Relaxed structures: P63/mmc Tm(0001) on P-3m1 Pr2O3(0001)

9 cells of Tm(0001) on 7 of Pr2O3(0001), with [1-210] along [5-4-10]; the film is strained by −3.5% and −3.5% in the plane and +3.2% along its normal. The learned potential PET-MAD placed the film on the substrate, for up to three pairs of terminations. DFT then relaxed up to 6 Å on each side of the interface, with the rest of the substrate held and the rest of the film rigid, and the same atoms of each slab alone.

The interface (O63Pr42Tm45), relaxed in r2SCAN+rVV10:
150
Lattice="-1.9409 10.0852 0 -7.7636 -6.7234 0 0 0 44.8" pbc="T T F"
O -7.764 -4.485 7.018
O -5.823 -1.123 7.018
O -1.942 -1.123 7.018
O -7.764 2.239 7.018
O -3.883 2.239 7.018
O -5.823 5.6 7.018
O -1.942 5.6 7.018
Pr -7.766 -2.245 7.674
Pr -3.884 -2.245 7.674
Pr -5.825 1.116 7.674
Pr -1.943 1.116 7.674
Pr -7.766 4.478 7.674
Pr -3.884 4.478 7.674
Pr -1.943 7.84 7.674
O -7.761 -6.717 9.227
O -5.82 -3.355 9.227
O -7.761 0.006 9.227
O -3.879 0.006 9.227
O -5.82 3.368 9.227
O -1.938 3.368 9.227
O -3.879 6.73 9.227
Pr -7.766 -4.484 10.742
Pr -5.825 -1.122 10.742
Pr -1.943 -1.122 10.742
Pr -7.766 2.24 10.742
Pr -3.884 2.24 10.742
Pr -5.825 5.601 10.742
Pr -1.943 5.601 10.742
O -7.762 -2.24 11.425
O -3.88 -2.24 11.425
O -5.821 1.121 11.425
O -1.939 1.121 11.425
O -7.762 4.483 11.425
O -3.88 4.483 11.425
O -1.939 7.845 11.425
O -7.764 -4.482 13.216
O -5.823 -1.121 13.216
O -1.941 -1.121 13.216
O -7.764 2.241 13.216
O -3.882 2.241 13.216
O -5.823 5.603 13.216
O -1.941 5.603 13.216
Pr -7.764 -2.241 13.865
Pr -3.882 -2.241 13.865
Pr -5.823 1.121 13.865
Pr -1.941 1.121 13.865
Pr -7.764 4.482 13.865
Pr -3.882 4.482 13.865
Pr -1.941 7.844 13.865
O -5.823 -3.362 15.353
O -7.764 0 15.353
O -3.882 0 15.353
O 0 0 15.353
O -5.823 3.362 15.353
O -1.941 3.362 15.353
O -3.882 6.724 15.353
Pr -7.764 -4.482 16.84
Pr -5.823 -1.121 16.84
Pr -1.941 -1.121 16.84
Pr -7.764 2.241 16.84
Pr -3.882 2.241 16.84
Pr -5.823 5.603 16.84
Pr -1.941 5.603 16.84
O -7.764 -2.241 17.489
O -3.882 -2.241 17.489
O -5.823 1.121 17.489
O -1.941 1.121 17.489
O -7.764 4.482 17.489
O -3.882 4.482 17.489
O -1.941 7.844 17.489
O -1.937 -1.131 19.246
O -5.817 5.609 19.242
O -1.947 5.605 19.248
O -7.764 -4.483 19.261
O -5.841 -1.135 19.252
O -3.864 2.234 19.252
O -7.768 2.264 19.255
Pr -7.793 -2.238 19.917
Pr -3.884 -2.234 19.919
Pr -5.824 1.12 19.858
Pr -1.934 1.088 19.914
Pr -7.74 4.51 19.916
Pr -3.885 4.478 19.917
Pr -1.933 7.843 19.922
O -3.944 -0.007 21.404
O -7.739 0.062 21.414
O -5.781 3.325 21.414
O -5.741 -3.305 21.45
O -2.033 3.394 21.453
O -3.886 6.712 21.529
O -1.936 9.99 21.462
Pr -5.867 -1.099 22.749
Pr -3.881 2.194 22.748
Pr -7.779 -4.497 22.786
Pr -7.724 2.276 22.756
Pr -1.91 -1.211 22.997
Pr -2.023 5.626 22.992
Pr -5.757 5.672 22.982
O -7.729 -2.2 23.575
O -2.031 1.109 23.604
O -7.723 4.443 23.585
O -4.061 -1.883 24.085
O -5.814 1.126 24.089
O -4.12 4.143 24.094
O -1.514 7.795 24.091
Tm -4.413 -0.154 25.546
Tm -7.621 0.544 25.561
Tm -5.423 2.986 25.559
Tm -7.51 -2.6 25.671
Tm -1.742 1.52 25.692
Tm -8.211 4.45 25.675
Tm -2.684 8.321 25.948
Tm -3.899 -3.141 25.954
Tm -3.08 4.896 25.956
Tm -6.326 -0.773 28.424
Tm -3.913 1.638 28.412
Tm -7.207 2.521 28.425
Tm -5.855 -4.056 28.624
Tm -0.563 0.391 28.647
Tm -1.294 3.662 28.64
Tm -3.099 -1.698 28.652
Tm -4.707 4.9 28.664
Tm -1.867 6.91 28.652
Tm -7.107 -2.614 31.38
Tm -4.519 -0.373 31.38
Tm -7.754 0.748 31.38
Tm -1.931 1.869 31.38
Tm -5.166 2.989 31.38
Tm -8.401 4.11 31.38
Tm -2.578 5.23 31.38
Tm -5.813 6.351 31.38
Tm -3.225 8.592 31.38
Tm -5.815 -4.104 34.362
Tm -3.227 -1.863 34.362
Tm -6.462 -0.742 34.362
Tm -0.639 0.378 34.362
Tm -3.874 1.499 34.362
Tm -7.109 2.619 34.362
Tm -1.286 3.74 34.362
Tm -4.521 4.86 34.362
Tm -1.933 7.102 34.362
Tm -7.099 -2.618 37.234
Tm -4.511 -0.377 37.234
Tm -7.746 0.743 37.234
Tm -1.923 1.864 37.234
Tm -5.158 2.984 37.234
Tm -8.393 4.105 37.234
Tm -2.57 5.226 37.234
Tm -5.805 6.346 37.234
Tm -3.217 8.587 37.234

The strained slab of P63/mmc Tm(0001) alone (Tm45), relaxed in r2SCAN+rVV10:
45
Lattice="-1.9409 10.0852 0 -7.7636 -6.7234 0 0 0 25.6" pbc="T T F"
Tm -7.123 -2.645 7.205
Tm -4.535 -0.404 7.205
Tm -7.77 0.717 7.205
Tm -1.947 1.837 7.205
Tm -5.182 2.958 7.205
Tm -8.417 4.078 7.205
Tm -2.594 5.199 7.205
Tm -5.829 6.32 7.205
Tm -3.241 8.561 7.205
Tm -5.816 -4.099 9.986
Tm -3.228 -1.858 9.986
Tm -6.463 -0.738 9.986
Tm -0.64 0.383 9.986
Tm -3.875 1.503 9.986
Tm -7.109 2.624 9.986
Tm -1.287 3.745 9.986
Tm -4.522 4.865 9.986
Tm -1.934 7.106 9.986
Tm -7.109 -2.609 12.801
Tm -4.522 -0.367 12.801
Tm -7.756 0.753 12.801
Tm -1.934 1.874 12.801
Tm -5.169 2.994 12.801
Tm -8.403 4.115 12.801
Tm -2.581 5.235 12.801
Tm -5.816 6.356 12.801
Tm -3.228 8.597 12.801
Tm -5.817 -4.099 15.783
Tm -3.229 -1.858 15.783
Tm -6.464 -0.738 15.783
Tm -0.641 0.383 15.783
Tm -3.876 1.504 15.783
Tm -7.111 2.624 15.783
Tm -1.288 3.745 15.783
Tm -4.523 4.865 15.783
Tm -1.935 7.107 15.783
Tm -7.101 -2.613 18.655
Tm -4.513 -0.372 18.655
Tm -7.748 0.748 18.655
Tm -1.925 1.869 18.655
Tm -5.16 2.989 18.655
Tm -8.395 4.11 18.655
Tm -2.572 5.23 18.655
Tm -5.807 6.351 18.655
Tm -3.219 8.592 18.655
